Relaxed crystal structures

Na3Nb2O4 (R-3m), relaxed in r2SCAN:
{"group": "R-3m", "cell": {"a": 2.974, "c": 44.149}, "sites": [["Na", "3a", 0, 0, 0], ["Na", "6c", 0, 0, 0.1305], ["Nb", "6c", 0, 0, 0.7317], ["O", "6c", 0, 0, 0.3689], ["O", "6c", 0, 0, 0.4278]]}

Na3AuNb2O4 (R-3m), relaxed in r2SCAN:
{"group": "R-3m", "cell": {"a": 2.961, "c": 49.473}, "sites": [["Na", "3a", 0, 0, 0], ["Na", "6c", 0, 0, 0.1166], ["Nb", "6c", 0, 0, 0.7248], ["O", "6c", 0, 0, 0.3651], ["O", "6c", 0, 0, 0.4178], ["Au", "3b", 0, 0, 0.5]]}

NaNb2O4 (Pmm2), relaxed in r2SCAN:
{"group": "Pmm2", "cell": {"a": 2.958, "b": 5.93, "c": 5.083}, "sites": [["Na", "1b", 0, 0.5, 0.6667], ["Nb", "1a", 0, 0, -0.0001], ["Nb", "1c", 0.5, 0, 0.4873], ["O", "2g", 0, 0.2067, 0.3311], ["O", "2h", 0.5, 0.2088, 0.8185]]}

Na2Nb3O6 (P-62m), relaxed in r2SCAN:
{"group": "P-62m", "cell": {"a": 5.095, "c": 6.008}, "sites": [["Na", "2d", "1/3", "2/3", 0.5], ["Nb", "1a", 0, 0, 0], ["Nb", "2c", "1/3", "2/3", 0], ["O", "6i", 0.3376, 0, 0.2085]]}
